Relaxed structures from a DFT study of the reaction Cl* + H* → HCl(g) (recombinative desorption) at the two atoms of one dimer (Si-Cl and Si-H) on otherwise H-covered Si(001)-2×1, with one Sb atom just under the site

They can include metastable forms and reference structures, such as a clean host or a free molecule. Learned potentials proposed many of the starting structures, and made any amorphous part.

A slab (ClH47SbSi111, net moment 1 μB), relaxed in r2SCAN+rVV10 with the first 64 atoms held:
160
Lattice="15.3748 0 0 0 15.3748 0 0 0 25" pbc="T T F"
H 1.922 0.789 6
H 5.766 0.789 6
H 9.609 0.789 6
H 13.453 0.789 6
H 1.922 3.055 6
H 5.766 3.055 6
H 9.609 3.055 6
H 13.453 3.055 6
H 1.922 4.633 6
H 5.766 4.633 6
H 9.609 4.633 6
H 13.453 4.633 6
H 1.922 6.899 6
H 5.766 6.899 6
H 9.609 6.899 6
H 13.453 6.899 6
H 1.922 8.476 6
H 5.766 8.476 6
H 9.609 8.476 6
H 13.453 8.476 6
H 1.922 10.742 6
H 5.766 10.742 6
H 9.609 10.742 6
H 13.453 10.742 6
H 1.922 12.32 6
H 5.766 12.32 6
H 9.609 12.32 6
H 13.453 12.32 6
H 1.922 14.586 6
H 5.766 14.586 6
H 9.609 14.586 6
H 13.453 14.586 6
Si 1.922 1.922 6.968
Si 5.766 1.922 6.968
Si 9.609 1.922 6.968
Si 13.453 1.922 6.968
Si 1.922 5.766 6.968
Si 5.766 5.766 6.968
Si 9.609 5.766 6.968
Si 13.453 5.766 6.968
Si 1.922 9.609 6.968
Si 5.766 9.609 6.968
Si 9.609 9.609 6.968
Si 13.453 9.609 6.968
Si 1.922 13.453 6.968
Si 5.766 13.453 6.968
Si 9.609 13.453 6.968
Si 13.453 13.453 6.968
Si 0 1.922 8.327
Si 3.844 1.922 8.327
Si 7.687 1.922 8.327
Si 11.531 1.922 8.327
Si 0 5.766 8.327
Si 3.844 5.766 8.327
Si 7.687 5.766 8.327
Si 11.531 5.766 8.327
Si 0 9.609 8.327
Si 3.844 9.609 8.327
Si 7.687 9.609 8.327
Si 11.531 9.609 8.327
Si 0 13.453 8.327
Si 3.844 13.453 8.327
Si 7.687 13.453 8.327
Si 11.531 13.453 8.327
Si 3.886 0.002 9.686
Si 7.663 0.001 9.688
Si 11.571 -0.001 9.682
Si 3.861 3.837 9.674
Si 7.659 3.848 9.688
Si 11.551 3.848 9.694
Si 15.334 3.842 9.681
Si 3.861 7.693 9.676
Si 7.658 7.683 9.687
Si 11.551 7.683 9.694
Si 15.334 7.689 9.68
Si 3.887 11.53 9.685
Si 7.663 11.529 9.688
Si 11.572 11.532 9.682
Si 15.354 11.533 9.678
Si 15.353 15.373 9.678
Si 1.931 -0.001 10.956
Si 9.621 0 10.96
Si 1.911 3.839 10.954
Si 9.599 3.849 10.993
Si 1.91 7.692 10.955
Si 9.599 7.68 10.992
Si 1.932 11.532 10.956
Si 9.621 11.531 10.962
Si 5.776 0.003 11.134
Si 5.75 3.82 11.095
Si 13.449 3.845 11.124
Si 5.751 7.708 11.097
Si 13.448 7.686 11.125
Si 5.775 11.531 11.132
Si 13.469 11.539 11.111
Si 13.468 15.367 11.111
Si 1.932 1.92 12.272
Si 9.636 1.917 12.284
Si 1.873 5.766 12.26
Si 9.628 5.767 12.339
Si 1.933 9.612 12.273
Si 9.64 9.611 12.285
Si 1.934 13.453 12.273
Si 9.625 13.453 12.276
Si 5.604 5.762 12.403
Si 5.781 1.928 12.542
Si 13.476 1.91 12.505
Si 13.439 5.765 12.526
Si 5.774 9.605 12.539
Si 13.478 9.623 12.505
Si 5.777 13.453 12.532
Si 13.468 13.454 12.518
Si 3.67 5.766 13.747
Si 0.118 1.916 13.76
Si 3.741 1.923 13.77
Si 7.833 1.881 13.778
Si 11.464 1.902 13.757
Si 0.084 5.766 13.771
Si 11.446 5.765 13.826
Si 0.12 9.615 13.761
Si 3.74 9.609 13.774
Si 11.468 9.634 13.759
Si 7.826 9.67 13.768
Si 0.12 13.453 13.763
Si 3.745 13.453 13.769
Si 7.811 13.455 13.765
Si 11.445 13.454 13.762
Sb 7.657 5.764 14.063
Si 0.725 -0.001 14.985
Si 3.134 0 14.988
Si 0.705 3.841 14.983
Si 3.113 3.843 14.981
Si 10.936 3.789 15.03
Si 0.707 7.69 14.983
Si 3.116 7.687 14.984
Si 10.948 7.743 15.028
Si 0.725 11.533 14.986
Si 3.133 11.533 14.99
Si 10.838 11.539 14.986
Si 8.435 11.563 14.993
Si 8.435 15.352 14.988
Si 10.839 15.37 14.984
Si 8.593 7.955 15.134
Si 8.585 3.585 15.174
H 0.188 0 16.378
H 3.668 0.002 16.382
H 0.17 3.833 16.377
H 11.537 3.785 16.396
H 3.658 3.871 16.37
H 0.171 7.697 16.376
H 3.66 7.659 16.373
H 11.513 7.748 16.408
H 0.186 11.531 16.378
H 3.668 11.531 16.384
H 7.887 11.543 16.38
H 11.38 11.536 16.377
H 7.894 15.366 16.379
H 11.381 15.373 16.375
H 8.046 3.577 16.563
Cl 7.861 8.007 17.077

A slab (H46SbSi111, net moment 1 μB), relaxed in r2SCAN+rVV10 with the first 64 atoms held:
158
Lattice="15.3748 0 0 0 15.3748 0 0 0 25" pbc="T T F"
H 1.922 0.789 6
H 5.766 0.789 6
H 9.609 0.789 6
H 13.453 0.789 6
H 1.922 3.055 6
H 5.766 3.055 6
H 9.609 3.055 6
H 13.453 3.055 6
H 1.922 4.633 6
H 5.766 4.633 6
H 9.609 4.633 6
H 13.453 4.633 6
H 1.922 6.899 6
H 5.766 6.899 6
H 9.609 6.899 6
H 13.453 6.899 6
H 1.922 8.476 6
H 5.766 8.476 6
H 9.609 8.476 6
H 13.453 8.476 6
H 1.922 10.742 6
H 5.766 10.742 6
H 9.609 10.742 6
H 13.453 10.742 6
H 1.922 12.32 6
H 5.766 12.32 6
H 9.609 12.32 6
H 13.453 12.32 6
H 1.922 14.586 6
H 5.766 14.586 6
H 9.609 14.586 6
H 13.453 14.586 6
Si 1.922 1.922 6.968
Si 5.766 1.922 6.968
Si 9.609 1.922 6.968
Si 13.453 1.922 6.968
Si 1.922 5.766 6.968
Si 5.766 5.766 6.968
Si 9.609 5.766 6.968
Si 13.453 5.766 6.968
Si 1.922 9.609 6.968
Si 5.766 9.609 6.968
Si 9.609 9.609 6.968
Si 13.453 9.609 6.968
Si 1.922 13.453 6.968
Si 5.766 13.453 6.968
Si 9.609 13.453 6.968
Si 13.453 13.453 6.968
Si 0 1.922 8.327
Si 3.844 1.922 8.327
Si 7.687 1.922 8.327
Si 11.531 1.922 8.327
Si 0 5.766 8.327
Si 3.844 5.766 8.327
Si 7.687 5.766 8.327
Si 11.531 5.766 8.327
Si 0 9.609 8.327
Si 3.844 9.609 8.327
Si 7.687 9.609 8.327
Si 11.531 9.609 8.327
Si 0 13.453 8.327
Si 3.844 13.453 8.327
Si 7.687 13.453 8.327
Si 11.531 13.453 8.327
Si 3.881 0.001 9.687
Si 7.66 0.001 9.686
Si 11.569 0 9.681
Si 15.347 -0.001 9.68
Si 3.86 3.84 9.678
Si 7.657 3.845 9.683
Si 11.567 3.842 9.682
Si 15.331 3.844 9.684
Si 3.862 7.691 9.68
Si 7.659 7.684 9.687
Si 11.565 7.689 9.688
Si 15.33 7.688 9.684
Si 3.883 11.529 9.69
Si 7.661 11.531 9.687
Si 11.568 11.532 9.683
Si 15.342 11.531 9.684
Si 1.91 3.841 10.959
Si 9.612 3.834 10.957
Si 1.91 7.692 10.958
Si 9.61 7.708 10.969
Si 1.924 11.529 10.957
Si 9.616 11.525 10.958
Si 1.925 15.372 10.958
Si 9.618 15.372 10.957
Si 5.755 3.814 11.107
Si 13.448 3.853 11.136
Si 5.756 7.718 11.111
Si 13.45 7.691 11.139
Si 5.776 11.524 11.136
Si 13.455 11.525 11.126
Si 5.772 15.371 11.131
Si 13.46 15.37 11.118
Si 9.73 5.766 12.247
Si 1.922 1.919 12.274
Si 9.629 1.917 12.276
Si 1.878 5.767 12.267
Si 1.921 9.611 12.279
Si 9.644 9.618 12.299
Si 9.622 13.45 12.267
Si 1.927 13.451 12.274
Si 5.607 5.764 12.439
Si 5.765 1.918 12.543
Si 13.463 1.916 12.513
Si 13.432 9.614 12.541
Si 5.775 13.45 12.534
Si 13.458 13.45 12.52
Si 13.423 5.772 12.55
Si 5.785 9.606 12.561
Si 0.109 1.917 13.765
Si 3.729 1.919 13.774
Si 7.815 1.886 13.765
Si 11.447 1.915 13.764
Si 0.083 5.77 13.776
Si 3.666 5.767 13.775
Si 11.425 5.867 13.847
Si 11.425 9.532 13.816
Si 0.1 9.611 13.763
Si 3.735 9.609 13.773
Si 7.834 9.632 13.795
Si 0.111 13.45 13.763
Si 3.739 13.45 13.769
Si 7.813 13.45 13.762
Si 11.433 13.439 13.762
Sb 7.76 5.827 13.898
Si 0.697 3.842 14.987
Si 3.105 3.835 14.993
Si 10.909 3.852 14.987
Si 0.698 7.694 14.993
Si 3.105 7.698 14.996
Si 0.716 11.529 14.986
Si 3.124 11.531 14.991
Si 10.85 11.509 14.979
Si 8.44 11.556 14.993
Si 0.716 15.37 14.986
Si 3.124 15.369 14.99
Si 8.43 15.353 14.987
Si 10.837 15.365 14.981
Si 8.515 3.682 15.099
Si 8.709 7.891 15.126
Si 11.094 7.716 15.323
H 3.661 0 16.384
H 0.165 3.833 16.382
H 11.438 3.819 16.383
H 3.65 3.857 16.382
H 0.166 7.695 16.386
H 3.656 7.671 16.383
H 0.181 11.534 16.38
H 3.661 11.532 16.384
H 7.894 11.56 16.383
H 11.37 11.55 16.379
H 0.18 15.372 16.379
H 7.886 15.371 16.377
H 11.37 15.371 16.376
H 7.96 3.71 16.482

A slab (H46SbSi111, net moment 1 μB), relaxed in r2SCAN+rVV10 with the first 64 atoms held:
158
Lattice="15.3748 0 0 0 15.3748 0 0 0 25" pbc="T T F"
H 1.922 0.789 6
H 5.766 0.789 6
H 9.609 0.789 6
H 13.453 0.789 6
H 1.922 3.055 6
H 5.766 3.055 6
H 9.609 3.055 6
H 13.453 3.055 6
H 1.922 4.633 6
H 5.766 4.633 6
H 9.609 4.633 6
H 13.453 4.633 6
H 1.922 6.899 6
H 5.766 6.899 6
H 9.609 6.899 6
H 13.453 6.899 6
H 1.922 8.476 6
H 5.766 8.476 6
H 9.609 8.476 6
H 13.453 8.476 6
H 1.922 10.742 6
H 5.766 10.742 6
H 9.609 10.742 6
H 13.453 10.742 6
H 1.922 12.32 6
H 5.766 12.32 6
H 9.609 12.32 6
H 13.453 12.32 6
H 1.922 14.586 6
H 5.766 14.586 6
H 9.609 14.586 6
H 13.453 14.586 6
Si 1.922 1.922 6.968
Si 5.766 1.922 6.968
Si 9.609 1.922 6.968
Si 13.453 1.922 6.968
Si 1.922 5.766 6.968
Si 5.766 5.766 6.968
Si 9.609 5.766 6.968
Si 13.453 5.766 6.968
Si 1.922 9.609 6.968
Si 5.766 9.609 6.968
Si 9.609 9.609 6.968
Si 13.453 9.609 6.968
Si 1.922 13.453 6.968
Si 5.766 13.453 6.968
Si 9.609 13.453 6.968
Si 13.453 13.453 6.968
Si 0 1.922 8.327
Si 3.844 1.922 8.327
Si 7.687 1.922 8.327
Si 11.531 1.922 8.327
Si 0 5.766 8.327
Si 3.844 5.766 8.327
Si 7.687 5.766 8.327
Si 11.531 5.766 8.327
Si 0 9.609 8.327
Si 3.844 9.609 8.327
Si 7.687 9.609 8.327
Si 11.531 9.609 8.327
Si 0 13.453 8.327
Si 3.844 13.453 8.327
Si 7.687 13.453 8.327
Si 11.531 13.453 8.327
Si 3.879 0 9.685
Si 7.657 0.001 9.685
Si 11.567 0 9.682
Si 15.345 -0.001 9.682
Si 3.862 3.84 9.678
Si 7.652 3.845 9.682
Si 11.563 3.842 9.684
Si 15.333 3.844 9.684
Si 3.869 7.691 9.681
Si 7.661 7.685 9.691
Si 11.567 7.689 9.683
Si 15.337 7.688 9.684
Si 3.887 11.529 9.69
Si 7.658 11.531 9.687
Si 11.564 11.531 9.684
Si 15.345 11.532 9.683
Si 1.911 3.841 10.959
Si 9.605 3.83 10.957
Si 1.916 7.693 10.958
Si 9.62 7.709 10.967
Si 1.927 11.53 10.957
Si 9.611 11.522 10.96
Si 1.924 15.372 10.958
Si 9.614 15.371 10.956
Si 5.754 3.819 11.111
Si 13.447 3.85 11.134
Si 5.758 7.72 11.12
Si 13.451 7.691 11.131
Si 5.777 11.517 11.14
Si 13.456 11.531 11.121
Si 5.769 15.37 11.129
Si 13.457 15.371 11.12
Si 9.701 5.765 12.243
Si 1.921 1.919 12.274
Si 9.62 1.915 12.277
Si 1.885 5.767 12.267
Si 1.93 9.611 12.278
Si 9.61 9.616 12.303
Si 9.615 13.449 12.268
Si 1.927 13.451 12.274
Si 5.762 1.916 12.538
Si 13.46 1.916 12.518
Si 5.628 5.763 12.452
Si 13.44 5.774 12.541
Si 13.454 9.616 12.527
Si 5.773 13.448 12.53
Si 13.456 13.452 12.523
Si 5.809 9.608 12.575
Si 0.108 1.917 13.766
Si 3.728 1.919 13.773
Si 7.805 1.886 13.765
Si 11.438 1.911 13.764
Si 0.092 5.77 13.777
Si 3.676 5.768 13.773
Si 11.429 5.798 13.817
Si 7.845 9.548 13.839
Si 0.111 9.612 13.763
Si 3.747 9.609 13.77
Si 11.438 9.613 13.778
Si 3.739 13.45 13.768
Si 7.807 13.439 13.763
Si 11.427 13.449 13.761
Si 0.112 13.45 13.764
Sb 7.766 5.892 13.922
Si 0.701 3.841 14.988
Si 3.109 3.837 14.992
Si 10.869 3.829 15
Si 0.706 7.694 14.992
Si 3.114 7.699 14.995
Si 10.714 7.728 14.961
Si 0.721 11.53 14.987
Si 3.129 11.529 14.99
Si 8.411 11.526 14.982
Si 10.82 11.537 14.989
Si 8.417 15.348 14.986
Si 0.717 15.37 14.986
Si 3.125 15.369 14.989
Si 10.825 15.367 14.983
Si 8.473 3.705 15.084
Si 8.348 7.89 15.515
H 3.66 0 16.383
H 0.166 3.835 16.382
H 11.415 3.816 16.389
H 3.652 3.855 16.382
H 0.169 7.696 16.384
H 3.657 7.672 16.384
H 0.183 11.531 16.379
H 3.663 11.534 16.384
H 7.888 11.555 16.381
H 11.362 11.554 16.38
H 0.18 15.372 16.379
H 7.877 15.368 16.378
H 11.361 15.372 16.376
H 7.938 3.715 16.476
